Relaxed structures from a DFT study of N on O's site next to N on O's site in TiO2 (I41/amd)

They can include metastable forms and reference structures, such as a clean host or a free molecule. Learned potentials proposed many of the starting structures, and made any amorphous part.

A periodic cell (N2O106Ti54, charge +4), relaxed in HSE06:
162
Lattice="-3.7593 7.5187 9.5863 -7.5187 3.7593 -9.5863 -13.1577 -1.8797 4.7931" pbc="T T T"
Ti -9.496 3.748 -7.231
O -11.286 3.77 -6.803
O -7.321 3.764 -6.574
O -9.474 3.725 -5.207
O -13.185 3.772 -5.221
Ti -15.104 3.745 -4.803
Ti -11.394 3.772 -4.756
Ti -7.78 3.781 -4.743
O -3.745 1.764 -4.36
O -18.811 1.868 -4.446
O -14.996 1.865 -4.383
O -11.288 1.878 -4.388
O -7.41 1.936 -4.388
O -11.288 5.639 -4.377
O -7.62 5.676 -4.372
O -18.779 3.77 -2.855
O -15.138 3.715 -2.804
O -11.301 3.763 -2.83
O -7.544 3.795 -2.809
O -11.307 7.511 -2.816
Ti -18.804 1.846 -2.632
Ti -14.882 1.859 -2.462
Ti -11.195 1.869 -2.446
Ti -7.469 1.904 -2.41
Ti -15.063 5.588 -2.383
Ti -11.306 5.654 -2.394
Ti -7.553 5.68 -2.357
Ti -3.74 1.723 -2.33
O -13.123 1.88 -2.026
O -9.362 1.9 -2.005
O -5.596 1.98 -1.988
O -13.196 5.613 -1.965
O -9.428 5.642 -1.97
O -16.954 5.664 -1.984
O -17.108 1.783 -1.776
O -3.746 1.837 -0.409
O -14.922 1.865 -0.433
O -11.232 1.871 -0.446
O -7.487 1.877 -0.434
O -15.094 5.53 -0.404
O -11.312 5.633 -0.417
O -7.546 5.647 -0.399
O -18.835 5.738 -0.42
O -11.282 9.373 -0.424
N -17.91 3.639 -0.066
Ti -9.41 9.303 -0.052
Ti -16.592 1.554 0
Ti -13.005 1.879 0.047
Ti -9.34 1.877 -0.001
Ti -5.625 1.946 0.01
Ti -13.187 5.623 0.007
Ti -9.456 5.601 -0.001
Ti -5.715 5.649 0.022
Ti -20.713 5.675 0
Ti -16.939 5.9 -0.05
Ti -13.146 9.377 0.005
N -18.678 2.871 0.067
O -13.141 -0.003 0.42
O -9.394 0.004 0.413
O -5.652 0.026 0.428
O -1.872 -0.006 0.437
O -9.392 3.747 0.412
O -13.137 3.751 0.427
O -5.633 3.772 0.425
O -13.205 7.508 0.421
O -9.403 7.487 0.393
O -16.884 7.594 0.414
O -16.821 2.07 1.776
O -16.923 5.44 1.781
O -9.407 9.361 1.926
O -13.112 1.881 1.969
O -9.388 1.88 1.962
O -5.649 1.894 1.978
O -1.83 1.862 1.994
O -20.666 5.647 1.983
O -13.149 5.632 1.982
O -9.412 5.626 1.969
O -5.653 5.642 1.992
O -16.928 9.406 2.01
O -13.112 9.401 1.992
Ti -13.159 -0.019 2.382
Ti -9.423 -0.002 2.368
Ti -5.689 0.049 2.397
Ti -13.132 3.767 2.407
Ti -9.391 3.751 2.397
Ti -5.638 3.784 2.425
Ti -20.677 7.534 2.387
Ti -13.146 7.506 2.397
Ti -9.407 7.492 2.387
Ti -16.907 7.615 2.438
Ti -16.884 3.766 2.632
O -15.04 0.047 2.808
O -11.282 0.013 2.801
O -7.534 0.009 2.816
O -7.52 3.748 2.831
O -3.766 3.746 2.813
O -11.265 3.772 2.825
O -22.561 7.493 2.794
O -18.779 7.468 2.799
O -15.041 7.472 2.802
O -11.272 7.509 2.812
O -7.521 7.472 2.824
O -18.808 3.741 2.856
O -15.001 3.767 2.868
O -13.16 -0.002 4.37
O -9.412 -0.007 4.369
O -16.906 3.773 4.447
O -13.127 3.763 4.401
O -9.387 3.752 4.382
O -5.644 3.754 4.38
O -20.671 7.522 4.36
O -16.912 7.51 4.357
O -9.391 7.498 4.366
O -13.148 7.565 4.372
Ti -7.519 7.365 4.747
Ti -15.002 0.021 4.814
Ti -11.289 0.075 4.771
Ti -7.517 3.7 4.795
Ti -14.943 3.77 4.846
Ti -11.241 3.816 4.794
Ti -3.764 3.76 4.798
Ti -18.819 7.482 4.773
Ti -15.017 7.506 4.789
Ti -11.262 7.547 4.787
O -7.517 1.847 5.228
O -15.042 1.873 5.227
O -11.287 1.906 5.193
O -18.796 5.64 5.217
O -15.013 5.642 5.217
O -7.511 5.592 5.239
O -3.765 5.639 5.216
O -11.273 5.672 5.21
O -7.54 3.722 6.799
O -15.013 3.763 6.792
O -11.282 3.788 6.763
O -18.844 7.521 6.778
O -15.018 7.521 6.761
O -7.52 7.483 6.82
O -11.253 7.556 6.759
Ti -15.053 1.879 7.2
Ti -11.32 1.913 7.151
Ti -18.779 5.64 7.205
Ti -15.035 5.649 7.201
Ti -7.509 5.555 7.239
Ti -3.77 5.636 7.179
Ti -11.294 5.666 7.187
O -13.167 1.868 7.603
O -5.643 5.619 7.619
O -16.916 5.654 7.604
O -13.151 5.667 7.609
O -9.403 5.661 7.624
O -15.057 1.914 9.162
O -18.795 5.621 9.167
O -15.038 5.644 9.164
O -11.279 5.648 9.171
O -7.518 5.648 9.181
Ti -9.412 5.754 9.55
Ti -16.908 5.629 9.586
Ti -13.159 5.643 9.582
O -13.192 3.778 10.011
O -16.933 5.637 11.569
O -13.146 5.645 11.567

A periodic cell (N2O106Ti54, charge +2), relaxed in HSE06:
162
Lattice="-3.7593 7.5187 9.5863 -7.5187 3.7593 -9.5863 -13.1577 -1.8797 4.7931" pbc="T T T"
Ti -9.368 3.774 -7.173
O -11.284 3.777 -6.754
O -7.51 3.751 -6.765
O -13.163 3.726 -5.215
O -9.397 3.741 -5.207
Ti -11.286 3.639 -4.848
Ti -15.035 3.765 -4.785
Ti -7.51 3.756 -4.78
O -11.275 1.835 -4.358
O -15.046 1.88 -4.364
O -7.504 1.877 -4.368
O -3.718 1.874 -4.379
O -7.517 5.645 -4.381
O -18.75 1.898 -4.342
O -11.287 5.525 -4.312
N -11.277 8.038 -3.153
O -18.796 3.776 -2.804
O -15.004 3.775 -2.816
O -7.562 3.766 -2.81
O -11.273 3.675 -2.747
Ti -11.265 1.747 -2.355
Ti -18.782 1.903 -2.377
Ti -15.043 1.879 -2.402
Ti -7.526 1.876 -2.402
Ti -3.769 1.884 -2.409
Ti -11.272 5.401 -2.388
Ti -15.019 5.652 -2.406
Ti -7.543 5.651 -2.41
O -9.4 1.839 -1.977
O -16.91 1.903 -1.971
O -13.16 1.882 -1.98
O -5.646 1.876 -1.993
O -16.898 5.655 -1.981
O -13.115 5.736 -2.005
O -9.442 5.726 -2.012
O -18.791 1.885 -0.402
O -15.037 1.921 -0.418
O -11.276 1.878 -0.416
O -7.527 1.857 -0.425
O -3.769 1.888 -0.424
O -18.791 5.639 -0.422
O -11.275 5.617 -0.418
O -15.015 5.656 -0.436
O -7.545 5.653 -0.443
O -11.278 9.513 -0.244
Ti -16.911 1.884 0.006
Ti -9.393 1.881 0.007
Ti -5.655 1.857 -0.019
Ti -1.911 1.865 -0.016
Ti -13.172 2.013 -0.041
Ti -20.66 5.642 -0.013
Ti -16.905 5.64 -0.004
Ti -5.654 5.642 -0.032
Ti -13.147 5.706 -0.007
Ti -9.408 5.664 0.011
Ti -13.238 9.411 0.063
O -9.432 -0.015 0.42
O -5.641 -0.016 0.408
O -1.939 0.008 0.435
O -13.164 0.085 0.351
O -16.909 3.768 0.415
O -13.151 3.811 0.405
O -9.4 3.765 0.407
O -5.691 3.756 0.371
O -16.927 7.511 0.425
O -13.13 7.541 0.436
O -9.414 7.532 0.439
O -5.687 1.863 1.946
O -16.933 1.883 1.972
O -13.162 1.926 1.962
O -9.391 1.88 1.968
O -1.822 1.873 1.962
O -16.92 5.64 1.975
O -9.401 5.648 1.97
O -5.625 5.627 1.958
O -20.707 5.65 1.969
O -13.15 5.664 1.979
O -16.924 9.393 1.98
O -13.193 9.407 2.021
O -9.347 9.403 2.026
Ti -5.708 3.756 2.314
Ti -9.402 -0.004 2.389
Ti -5.669 -0.005 2.382
Ti -16.935 3.765 2.382
Ti -13.155 3.813 2.418
Ti -9.417 3.758 2.374
Ti -20.669 7.515 2.415
Ti -16.927 7.512 2.397
Ti -13.14 7.533 2.437
Ti -9.385 7.517 2.429
Ti -13.151 0.121 2.453
O -3.76 3.645 2.641
O -15.04 0.019 2.811
O -11.273 0.034 2.82
O -7.525 -0.004 2.813
O -18.815 3.779 2.798
O -15.044 3.776 2.806
O -11.277 3.772 2.812
O -7.54 3.779 2.788
O -18.804 7.517 2.823
O -15.039 7.504 2.828
O -11.264 7.54 2.831
O -7.493 7.506 2.84
O -22.561 7.574 2.899
O -5.635 3.705 4.291
O -13.153 -0.016 4.358
O -9.394 0.005 4.377
O -16.932 3.739 4.359
O -13.157 3.775 4.362
O -9.392 3.762 4.367
O -20.656 7.499 4.402
O -16.919 7.506 4.379
O -13.152 7.503 4.385
O -9.381 7.5 4.392
Ti -3.765 3.452 4.485
Ti -11.249 0.006 4.808
Ti -15.056 3.746 4.753
Ti -11.269 3.766 4.794
Ti -7.527 3.763 4.776
Ti -18.78 7.52 4.816
Ti -15.041 7.466 4.772
Ti -11.261 7.514 4.808
Ti -7.495 7.507 4.808
Ti -22.488 7.523 4.876
O -15.003 1.872 5.169
O -11.272 1.886 5.211
O -7.51 1.888 5.204
O -18.795 5.631 5.22
O -15.046 5.615 5.211
O -11.277 5.639 5.215
O -7.489 5.629 5.221
N -3.761 5.121 5.55
O -15.066 3.738 6.754
O -11.27 3.768 6.765
O -7.499 3.771 6.761
O -18.797 7.514 6.784
O -15.045 7.467 6.786
O -11.287 7.511 6.775
O -7.522 7.514 6.779
Ti -14.958 1.868 7.127
Ti -11.244 1.894 7.183
Ti -18.789 5.615 7.179
Ti -15.049 5.573 7.197
Ti -11.292 5.638 7.194
Ti -7.536 5.637 7.204
Ti -3.755 5.947 7.498
O -13.131 1.913 7.588
O -13.181 5.623 7.626
O -9.405 5.64 7.612
O -16.922 5.662 7.609
O -5.637 5.699 7.688
O -15.04 1.82 9.089
O -15.081 5.543 9.195
O -18.754 5.553 9.202
O -11.298 5.624 9.172
O -7.547 5.606 9.189
Ti -13.177 5.627 9.597
Ti -9.433 5.626 9.593
Ti -16.924 5.878 9.579
O -13.178 3.748 10.015
O -16.909 5.754 11.503
O -13.167 5.632 11.572

A periodic cell (N2O106Ti54, charge -2), relaxed in HSE06:
162
Lattice="-3.7593 7.5187 9.5863 -7.5187 3.7593 -9.5863 -13.1577 -1.8797 4.7931" pbc="T T T"
Ti -9.396 3.756 -7.18
O -11.307 3.77 -6.786
O -7.556 3.757 -6.806
O -9.445 3.715 -5.238
O -13.168 3.759 -5.217
Ti -15.037 3.756 -4.795
Ti -11.271 3.756 -4.802
Ti -7.489 3.788 -4.793
O -7.562 1.83 -4.351
O -18.801 1.879 -4.431
O -15.031 1.879 -4.382
O -11.294 1.87 -4.375
O -3.716 1.863 -4.363
O -11.273 5.641 -4.379
N -7.553 5.643 -4.382
O -7.519 3.723 -2.782
O -18.797 3.756 -2.82
O -15.015 3.761 -2.82
O -11.26 3.759 -2.821
O -11.274 7.519 -2.82
Ti -7.524 5.631 -2.502
Ti -15.028 1.879 -2.383
Ti -11.27 1.877 -2.396
Ti -7.519 1.877 -2.407
Ti -3.754 1.886 -2.399
Ti -15.033 5.636 -2.395
Ti -11.26 5.635 -2.395
Ti -18.801 1.874 -2.294
O -16.881 1.888 -2.002
O -13.13 1.878 -1.99
O -9.393 1.859 -1.972
O -5.635 1.86 -1.976
O -16.909 5.625 -1.982
O -13.15 5.638 -1.982
O -9.397 5.647 -1.968
N -18.792 1.845 -0.411
O -14.993 1.879 -0.439
O -11.268 1.885 -0.422
O -7.515 1.879 -0.409
O -3.758 1.884 -0.418
O -15.03 5.646 -0.426
O -11.278 5.639 -0.425
O -7.519 5.642 -0.36
O -18.784 5.66 -0.427
O -11.282 9.391 -0.422
Ti -16.983 1.877 -0.018
Ti -13.171 1.884 -0.004
Ti -9.401 1.88 0.004
Ti -5.649 1.882 -0.005
Ti -1.887 1.877 0.004
Ti -20.677 5.574 0.017
Ti -16.918 5.632 -0.004
Ti -13.142 5.641 -0.008
Ti -5.678 5.644 -0.016
Ti -9.364 5.655 -0.003
Ti -13.157 9.403 0
O -13.149 -0.001 0.424
O -9.398 0.012 0.427
O -5.632 0 0.415
O -1.884 -0.002 0.408
O -16.891 3.77 0.426
O -13.147 3.764 0.421
O -9.4 3.765 0.425
O -5.631 3.761 0.418
O -16.905 7.521 0.42
O -13.152 7.516 0.418
O -9.405 7.52 0.427
O -16.921 1.878 1.992
O -13.169 1.883 1.978
O -9.402 1.892 1.983
O -5.657 1.884 1.973
O -1.9 1.882 1.975
O -16.931 5.645 1.979
O -13.158 5.641 1.977
O -9.406 5.645 1.989
O -5.638 5.641 1.983
O -20.667 5.674 2.001
O -16.928 9.4 1.975
O -13.181 9.393 1.97
O -9.396 9.4 1.971
Ti -13.151 0.004 2.403
Ti -9.403 0.009 2.4
Ti -5.641 0.004 2.393
Ti -16.929 3.749 2.394
Ti -13.16 3.761 2.4
Ti -9.402 3.77 2.392
Ti -5.636 3.764 2.391
Ti -20.68 7.523 2.384
Ti -16.923 7.514 2.395
Ti -13.159 7.516 2.397
Ti -9.402 7.528 2.391
O -15.037 -0.005 2.818
O -11.285 0.016 2.814
O -7.527 0.01 2.817
O -18.799 3.762 2.821
O -15.038 3.77 2.814
O -11.281 3.76 2.816
O -7.522 3.768 2.815
O -3.768 3.754 2.81
O -22.559 7.528 2.812
O -18.797 7.541 2.819
O -15.042 7.521 2.813
O -11.282 7.53 2.819
O -7.518 7.527 2.818
O -13.163 0.004 4.375
O -9.401 0.005 4.38
O -16.915 3.759 4.37
O -13.161 3.756 4.371
O -9.4 3.757 4.375
O -5.642 3.759 4.371
O -20.675 7.516 4.383
O -16.918 7.506 4.372
O -13.166 7.494 4.369
O -9.397 7.519 4.378
Ti -11.279 -0.03 4.809
Ti -11.285 3.745 4.799
Ti -15.058 3.757 4.787
Ti -7.524 3.757 4.789
Ti -3.758 3.76 4.787
Ti -18.806 7.527 4.794
Ti -15.044 7.516 4.792
Ti -11.282 7.521 4.803
Ti -7.521 7.523 4.795
Ti -22.551 7.557 4.804
O -15.036 1.882 5.209
O -11.281 1.878 5.214
O -7.52 1.881 5.209
O -18.791 5.641 5.214
O -15.041 5.635 5.215
O -11.282 5.624 5.218
O -7.517 5.635 5.213
O -3.767 5.643 5.216
O -11.275 3.749 6.773
O -15.048 3.759 6.769
O -7.515 3.755 6.768
O -18.783 7.518 6.769
O -15.027 7.512 6.769
O -11.27 7.488 6.786
O -7.524 7.509 6.775
Ti -15.026 1.882 7.194
Ti -11.284 1.867 7.192
Ti -18.793 5.635 7.186
Ti -15.032 5.635 7.193
Ti -11.277 5.631 7.189
Ti -7.517 5.637 7.189
Ti -3.752 5.636 7.192
O -13.161 1.875 7.594
O -16.915 5.642 7.611
O -13.159 5.624 7.614
O -9.396 5.62 7.611
O -5.639 5.635 7.606
O -15.054 1.922 9.155
O -18.793 5.63 9.165
O -15.041 5.646 9.168
O -11.274 5.646 9.172
O -7.517 5.637 9.165
Ti -16.919 5.643 9.59
Ti -13.157 5.627 9.598
Ti -9.4 5.638 9.588
O -13.157 3.803 10.026
O -16.92 5.641 11.567
O -13.165 5.665 11.58

A periodic cell (N2O106Ti54, charge +4), relaxed in DD-r2SCAN (16.6% exact exchange):
162
Lattice="-3.7584 7.5168 9.5413 -7.5168 3.7584 -9.5413 -13.1544 -1.8792 4.7706" pbc="T T T"
Ti -9.475 3.747 -7.194
O -11.278 3.767 -6.771
O -7.338 3.765 -6.563
O -9.468 3.719 -5.17
O -13.182 3.769 -5.189
Ti -15.098 3.744 -4.783
Ti -11.388 3.77 -4.738
Ti -7.772 3.778 -4.721
O -3.754 1.77 -4.352
O -18.807 1.868 -4.433
O -14.995 1.864 -4.368
O -11.292 1.878 -4.373
O -7.394 1.937 -4.376
O -11.282 5.637 -4.362
O -7.609 5.672 -4.359
O -15.136 3.716 -2.787
O -18.775 3.769 -2.834
O -11.301 3.761 -2.808
O -7.541 3.794 -2.789
O -11.305 7.51 -2.795
Ti -18.801 1.848 -2.624
Ti -14.897 1.861 -2.448
Ti -11.2 1.871 -2.431
Ti -7.468 1.904 -2.396
Ti -15.059 5.588 -2.373
Ti -11.304 5.651 -2.382
Ti -3.741 1.742 -2.321
Ti -7.551 5.679 -2.346
O -13.128 1.879 -2.014
O -9.361 1.901 -2.003
O -5.596 1.981 -1.982
O -13.194 5.612 -1.962
O -9.425 5.639 -1.967
O -16.949 5.661 -1.98
O -17.086 1.791 -1.788
O -3.744 1.84 -0.401
O -14.926 1.874 -0.417
O -11.229 1.868 -0.437
O -7.486 1.877 -0.425
O -15.092 5.514 -0.394
O -11.31 5.634 -0.407
O -7.545 5.644 -0.39
O -18.827 5.728 -0.41
O -11.28 9.368 -0.415
N -17.9 3.634 -0.053
Ti -9.408 9.299 -0.053
Ti -16.596 1.562 0.001
Ti -13.005 1.878 0.041
Ti -9.339 1.875 -0.003
Ti -5.624 1.942 0.014
Ti -13.185 5.62 0.008
Ti -9.455 5.598 0
Ti -5.716 5.647 0.027
Ti -20.707 5.673 0.001
Ti -16.934 5.892 -0.048
Ti -13.144 9.375 0.005
N -18.669 2.866 0.054
O -13.141 -0.001 0.41
O -9.389 0.003 0.404
O -5.649 0.026 0.42
O -1.866 -0.005 0.429
O -13.128 3.749 0.42
O -9.391 3.745 0.403
O -5.631 3.77 0.419
O -13.207 7.505 0.412
O -9.399 7.485 0.386
O -16.874 7.588 0.401
O -16.826 2.051 1.789
O -16.92 5.458 1.794
O -9.404 9.362 1.926
O -13.111 1.88 1.968
O -9.385 1.879 1.96
O -5.644 1.891 1.977
O -1.83 1.863 1.992
O -20.664 5.645 1.98
O -13.146 5.631 1.98
O -9.409 5.623 1.966
O -5.653 5.64 1.991
O -16.922 9.398 2.002
O -13.108 9.398 1.988
Ti -13.157 -0.017 2.37
Ti -9.417 -0.002 2.357
Ti -5.678 0.04 2.386
Ti -9.387 3.749 2.386
Ti -13.129 3.763 2.395
Ti -5.637 3.779 2.415
Ti -20.672 7.533 2.376
Ti -13.142 7.504 2.386
Ti -9.401 7.49 2.377
Ti -16.902 7.595 2.425
Ti -16.882 3.766 2.625
O -15.037 0.048 2.789
O -11.279 0.014 2.781
O -7.53 0.006 2.795
O -18.803 3.74 2.835
O -7.518 3.746 2.812
O -3.764 3.747 2.794
O -15 3.765 2.846
O -11.262 3.77 2.806
O -22.556 7.491 2.775
O -18.776 7.467 2.78
O -15.036 7.469 2.784
O -11.269 7.507 2.792
O -7.519 7.473 2.804
O -20.667 7.521 4.347
O -16.909 7.502 4.343
O -13.156 0 4.355
O -9.409 -0.007 4.353
O -16.903 3.773 4.435
O -13.124 3.76 4.386
O -9.384 3.752 4.369
O -5.642 3.751 4.368
O -9.388 7.49 4.352
O -13.143 7.569 4.36
Ti -11.285 0.078 4.745
Ti -7.517 7.366 4.731
Ti -14.998 0.021 4.791
Ti -7.514 3.7 4.775
Ti -14.937 3.769 4.825
Ti -11.237 3.817 4.772
Ti -3.763 3.759 4.777
Ti -18.814 7.481 4.751
Ti -15.013 7.505 4.767
Ti -11.259 7.547 4.764
O -7.515 1.847 5.197
O -15.039 1.874 5.196
O -11.282 1.906 5.162
O -18.793 5.638 5.187
O -15.007 5.641 5.187
O -7.507 5.591 5.209
O -3.765 5.638 5.184
O -11.272 5.671 5.179
O -11.278 3.787 6.739
O -15.018 7.521 6.737
O -11.251 7.555 6.734
O -7.539 3.723 6.775
O -15.009 3.763 6.768
O -18.841 7.519 6.753
O -7.518 7.489 6.786
Ti -11.317 1.913 7.118
Ti -3.771 5.635 7.145
Ti -15.051 1.879 7.167
Ti -18.776 5.639 7.172
Ti -15.032 5.649 7.168
Ti -7.509 5.562 7.203
Ti -11.289 5.666 7.154
O -13.163 1.871 7.562
O -5.642 5.621 7.576
O -16.913 5.652 7.563
O -13.148 5.667 7.567
O -9.399 5.662 7.58
O -15.052 1.91 9.128
O -18.792 5.623 9.132
O -15.035 5.643 9.129
O -11.275 5.644 9.134
O -7.516 5.653 9.145
Ti -16.905 5.629 9.542
Ti -13.156 5.641 9.536
Ti -9.408 5.749 9.51
O -13.186 3.776 9.956
O -16.928 5.636 11.521
O -13.143 5.642 11.519

A periodic cell (N2O106Ti54, charge +2), relaxed in DD-r2SCAN (16.6% exact exchange):
162
Lattice="-3.7584 7.5168 9.5413 -7.5168 3.7584 -9.5413 -13.1544 -1.8792 4.7706" pbc="T T T"
Ti -9.368 3.775 -7.138
O -7.509 3.747 -6.739
O -11.281 3.779 -6.73
O -13.16 3.724 -5.184
O -9.395 3.741 -5.175
Ti -11.283 3.639 -4.823
Ti -15.032 3.763 -4.763
Ti -7.509 3.755 -4.758
O -7.502 1.877 -4.354
O -3.714 1.872 -4.366
O -7.515 5.643 -4.368
O -11.272 1.834 -4.343
O -18.744 1.896 -4.327
O -15.044 1.879 -4.35
O -11.285 5.525 -4.302
N -11.275 8.034 -3.137
O -18.794 3.775 -2.784
O -14.997 3.774 -2.795
O -7.562 3.766 -2.789
O -11.271 3.679 -2.731
Ti -18.778 1.903 -2.364
Ti -15.039 1.878 -2.391
Ti -7.525 1.876 -2.39
Ti -3.767 1.882 -2.397
Ti -11.27 5.41 -2.381
Ti -15.015 5.65 -2.396
Ti -7.541 5.65 -2.4
Ti -11.264 1.751 -2.346
O -9.399 1.841 -1.975
O -16.905 1.905 -1.968
O -13.156 1.881 -1.978
O -5.645 1.875 -1.992
O -16.893 5.652 -1.98
O -13.112 5.742 -2.003
O -9.44 5.732 -2.009
O -18.786 1.884 -0.392
O -15.032 1.917 -0.409
O -11.275 1.877 -0.407
O -7.526 1.853 -0.417
O -3.768 1.89 -0.416
O -18.786 5.637 -0.414
O -11.272 5.616 -0.411
O -15.011 5.654 -0.427
O -7.543 5.653 -0.434
O -11.276 9.51 -0.23
Ti -16.906 1.882 0.006
Ti -9.392 1.88 0.006
Ti -5.653 1.856 -0.021
Ti -1.909 1.863 -0.017
Ti -13.167 2.008 -0.038
Ti -20.656 5.641 -0.014
Ti -16.9 5.638 -0.004
Ti -5.653 5.641 -0.033
Ti -13.144 5.704 -0.006
Ti -9.406 5.662 0.011
Ti -13.236 9.407 0.066
O -13.16 0.079 0.346
O -9.434 -0.015 0.411
O -5.637 -0.016 0.399
O -1.941 0.007 0.427
O -16.904 3.766 0.405
O -13.148 3.81 0.396
O -9.397 3.764 0.397
O -5.693 3.754 0.359
O -16.924 7.508 0.417
O -13.126 7.539 0.43
O -9.412 7.53 0.433
O -5.687 1.862 1.942
O -16.928 1.881 1.97
O -13.159 1.925 1.958
O -9.387 1.88 1.965
O -1.819 1.872 1.959
O -20.701 5.649 1.966
O -16.915 5.638 1.972
O -9.401 5.646 1.968
O -5.623 5.625 1.953
O -13.146 5.662 1.976
O -16.918 9.39 1.978
O -13.193 9.405 2.021
O -9.342 9.4 2.027
Ti -5.708 3.755 2.3
Ti -9.399 -0.005 2.379
Ti -5.665 -0.005 2.371
Ti -13.148 0.12 2.438
Ti -16.931 3.763 2.37
Ti -13.152 3.813 2.405
Ti -9.415 3.757 2.363
Ti -20.664 7.513 2.404
Ti -16.922 7.511 2.386
Ti -13.137 7.532 2.427
Ti -9.382 7.514 2.419
O -3.759 3.644 2.616
O -15.036 0.017 2.79
O -11.271 0.034 2.8
O -7.523 -0.006 2.793
O -18.811 3.778 2.776
O -15.04 3.775 2.784
O -11.275 3.769 2.791
O -7.539 3.78 2.767
O -18.799 7.515 2.804
O -15.035 7.5 2.808
O -11.261 7.54 2.813
O -7.492 7.502 2.82
O -22.555 7.572 2.883
O -13.15 -0.021 4.345
O -16.928 3.735 4.344
O -5.634 3.704 4.274
O -13.154 3.775 4.349
O -9.392 0.006 4.363
O -9.39 3.76 4.353
O -20.65 7.495 4.39
O -16.914 7.506 4.365
O -13.149 7.501 4.373
O -9.378 7.497 4.381
Ti -3.764 3.452 4.458
Ti -15.053 3.743 4.73
Ti -11.249 0.005 4.786
Ti -11.267 3.765 4.771
Ti -7.525 3.762 4.752
Ti -18.774 7.518 4.794
Ti -15.037 7.462 4.752
Ti -11.258 7.512 4.787
Ti -7.493 7.504 4.786
Ti -22.481 7.521 4.857
O -14.996 1.87 5.135
O -11.271 1.885 5.179
O -7.507 1.887 5.173
O -18.788 5.629 5.189
O -15.044 5.613 5.18
O -11.274 5.637 5.184
O -7.488 5.626 5.191
N -3.76 5.121 5.523
O -15.064 3.737 6.726
O -11.266 3.767 6.74
O -7.499 3.77 6.735
O -18.792 7.511 6.76
O -15.042 7.465 6.761
O -11.285 7.51 6.751
O -7.52 7.511 6.754
Ti -14.953 1.869 7.091
Ti -11.241 1.893 7.15
Ti -18.784 5.613 7.146
Ti -15.046 5.572 7.163
Ti -11.29 5.637 7.161
Ti -7.533 5.634 7.171
O -13.127 1.915 7.545
Ti -3.754 5.944 7.469
O -13.179 5.621 7.584
O -9.404 5.639 7.571
O -16.917 5.659 7.568
O -5.636 5.698 7.648
O -15.036 1.82 9.05
O -11.296 5.623 9.136
O -18.749 5.543 9.166
O -15.078 5.534 9.159
O -7.546 5.601 9.153
Ti -9.431 5.624 9.548
Ti -16.919 5.865 9.537
Ti -13.174 5.625 9.553
O -13.174 3.747 9.963
O -13.165 5.63 11.525
O -16.905 5.751 11.459
